Relaxed crystal structures

Ni3Se4S2 (Pnnm), relaxed in r2SCAN:
{"group": "Pnnm", "cell": {"a": 4.859, "b": 5.923, "c": 11.068}, "sites": [["Ni", "2a", 0, 0, 0], ["Ni", "4e", 0, 0, 0.343], ["S", "4g", 0.1769, 0.3937, 0], ["Se", "8h", 0.1965, 0.3823, 0.3332]]}

Cs2Rh3Se4 (Fmmm), relaxed in r2SCAN:
{"group": "Fmmm", "cell": {"a": 6.275, "b": 10.77, "c": 15.23}, "sites": [["Cs", "8i", 0, 0, 0.1562], ["Rh", "4b", 0, 0, 0.5], ["Rh", "8e", 0.25, 0.25, 0], ["Se", "16m", 0, 0.333, 0.1091]]}

Cs2Cu3Se4 (Fmmm), relaxed in r2SCAN:
{"group": "Fmmm", "cell": {"a": 6.364, "b": 10.753, "c": 15.358}, "sites": [["Cs", "8i", 0, 0, 0.1653], ["Cu", "4b", 0, 0, 0.5], ["Cu", "8e", 0.25, 0.25, 0], ["Se", "16m", 0, 0.3325, 0.1062]]}

Cs2Cu3Se4 (Ibam), relaxed in r2SCAN:
{"group": "Ibam", "cell": {"a": 5.913, "b": 11.829, "c": 13.769}, "sites": [["Cs", "8j", 0.2372, 0.1227, 0], ["Cu", "4b", 0.5, 0, 0.25], ["Cu", "8g", 0, 0.24, 0.25], ["Se", "16k", 0.233, 0.371, 0.1595]]}

Cs2Cu3Se4 (C2/m), relaxed in r2SCAN:
{"group": "C2/m", "cell": {"a": 11.54, "b": 11.994, "c": 7.575, "beta": 113.76}, "sites": [["Cs", "2c", 0, 0, 0.5], ["Cs", "2d", 0, 0.5, 0.5], ["Cs", "4f", 0.25, 0.25, 0.5], ["Cu", "4g", 0, 0.3744, 0], ["Cu", "8j", 0.2331, 0.1264, -0.0013], ["Se", "4i", 0.1138, 0, 0.1054], ["Se", "4i", 0.1769, 0.5, 0.1818], ["Se", "8j", 0.9154, 0.2672, 0.1909]]}

Cs2Ni3Se4 (Ibam), relaxed in r2SCAN:
{"group": "Ibam", "cell": {"a": 5.825, "b": 11.397, "c": 14.126}, "sites": [["Cs", "8j", 0.244, 0.1234, 0], ["Ni", "4b", 0.5, 0, 0.25], ["Ni", "8g", 0, 0.2513, 0.25], ["Se", "16k", 0.2453, 0.3728, 0.1624]]}

Rh3As2Se4 (Pbca), relaxed in r2SCAN:
{"group": "Pbca", "cell": {"a": 6.004, "b": 5.991, "c": 18.01}, "sites": [["Rh", "4a", 0, 0, 0], ["Rh", "8c", 0.0079, 0.0022, 0.3311], ["Se", "8c", 0.3839, 0.3879, 0.1289], ["Se", "8c", 0.3773, 0.3795, 0.4594], ["As", "8c", 0.3811, 0.3759, 0.7921]]}

Cs3Pt2Se4 (C2/c), relaxed in PBEsol:
{"group": "C2/c", "cell": {"a": 8.732, "b": 10.714, "c": 14.816, "beta": 115.34}, "sites": [["Cs", "4e", 0, 0.3083, 0.25], ["Cs", "8f", -0.0044, 0.3034, 0.5228], ["Pt", "8f", 0.0006, -0.0013, 0.1254], ["Se", "8f", 0.2026, -0.0055, 0.0506], ["Se", "8f", 0.2009, -0.0053, 0.3011]]}

Cs3Ni2Se4 (P-1), relaxed in r2SCAN:
{"group": "P-1", "cell": {"a": 6.787, "b": 13.969, "c": 14.723, "alpha": 64.41, "beta": 78.19, "gamma": 87.98}, "sites": [["Cs", "2i", 0.0261, 0.247, 0.1542], ["Cs", "2i", 0.0528, 0.8435, 0.1378], ["Cs", "2i", 0.0608, 0.5384, 0.157], ["Cs", "2i", 0.4412, 0.9614, 0.3453], ["Cs", "2i", 0.4467, 0.6568, 0.3602], ["Cs", "2i", 0.4675, 0.2574, 0.3424], ["Ni", "2i", 0.0177, 0.1273, 0.4942], ["Ni", "2i", 0.026, 0.3784, 0.4917], ["Ni", "2i", 0.4677, 0.1215, 0.0081], ["Ni", "2i", 0.4811, 0.3732, 0.0045], ["Se", "2i", 0.0692, 0.7008, 0.605], ["Se", "2i", 0.0822, 0.4536, 0.5985], ["Se", "2i", 0.1112, 0.9564, 0.5897], ["Se", "2i", 0.1153, 0.2086, 0.5872], ["Se", "2i", 0.372, 0.2926, 0.9103], ["Se", "2i", 0.3832, 0.5426, 0.9127], ["Se", "2i", 0.4234, 0.0476, 0.8993], ["Se", "2i", 0.437, 0.7977, 0.8996]]}

Rb3Ni2Se4 (C2), relaxed in r2SCAN:
{"group": "C2", "cell": {"a": 8.425, "b": 10.28, "c": 7.058, "beta": 114.6}, "sites": [["Rb", "2a", 0, 0.303, 0], ["Rb", "2a", 0, 0.6936, 0], ["Rb", "2b", 0, 0.6721, 0.5], ["Ni", "4c", 0.0011, -0.004, 0.2516], ["Se", "4c", 0.201, -0.0025, 0.0983], ["Se", "4c", 0.1969, 0.9895, 0.5992]]}

Ti3Se4Br2 (C2/m), relaxed in PBEsol:
{"group": "C2/m", "cell": {"a": 18.153, "b": 3.485, "c": 6.258, "beta": 89.94}, "sites": [["Ti", "2a", 0, 0, 0], ["Ti", "4i", 0.3276, 0, 0.0084], ["Br", "4i", 0.1117, 0, 0.2553], ["Se", "4i", 0.4428, 0, 0.2417], ["Se", "4i", 0.7773, 0, 0.2542]]}

Cs3Rh2Se4 (C2/c), relaxed in r2SCAN:
{"group": "C2/c", "cell": {"a": 8.777, "b": 11.571, "c": 12.797, "beta": 112.2}, "sites": [["Cs", "4e", 0, 0.2391, 0.25], ["Cs", "8f", -0.0169, 0.3372, 0.5846], ["Rh", "8f", -0.0004, -0.0301, 0.1033], ["Se", "8f", 0.2077, -0.0782, 0.0354], ["Se", "8f", 0.1948, -0.0721, 0.3008]]}

Pd3As2Se4 (Pbca), relaxed in PBEsol:
{"group": "Pbca", "cell": {"a": 6.093, "b": 6.102, "c": 18.334}, "sites": [["Pd", "4a", 0, 0, 0], ["Pd", "8c", 0.0045, 0.0012, 0.3309], ["Se", "8c", 0.3873, 0.3886, 0.1298], ["Se", "8c", 0.3834, 0.3854, 0.4609], ["As", "8c", 0.3819, 0.3783, 0.7928]]}

Pd3As2Se4 (Pbca), relaxed in PBEsol:
{"group": "Pbca", "cell": {"a": 6.096, "b": 6.15, "c": 18.127}, "sites": [["Pd", "4a", 0, 0, 0], ["Pd", "8c", 0.0032, -0.0148, 0.3354], ["Se", "8c", 0.3815, 0.3718, 0.1256], ["As", "8c", 0.3828, 0.3805, 0.4634], ["Se", "8c", 0.3848, 0.3966, 0.7947]]}

Cs2Au3Se4 (Fmmm), relaxed in PBEsol:
{"group": "Fmmm", "cell": {"a": 7.101, "b": 10.957, "c": 14}, "sites": [["Cs", "8i", 0, 0, 0.159], ["Au", "4b", 0, 0, 0.5], ["Au", "8e", 0.25, 0.25, 0], ["Se", "16m", 0, 0.3174, 0.1222]]}

Cs3Ni2Se4 (P21/m), relaxed in r2SCAN:
{"group": "P2_1/m", "cell": {"a": 7.036, "b": 12.976, "c": 7.133, "beta": 111.51}, "sites": [["Cs", "2e", 0.0696, 0.25, 0.337], ["Cs", "4f", 0.2309, 0.5765, 0.2848], ["Ni", "4f", 0.4352, 0.1239, 0.0516], ["Se", "2e", 0.2102, 0.25, 0.8826], ["Se", "2e", 0.5597, 0.25, 0.3029], ["Se", "4f", 0.3026, 0.5054, 0.8079]]}
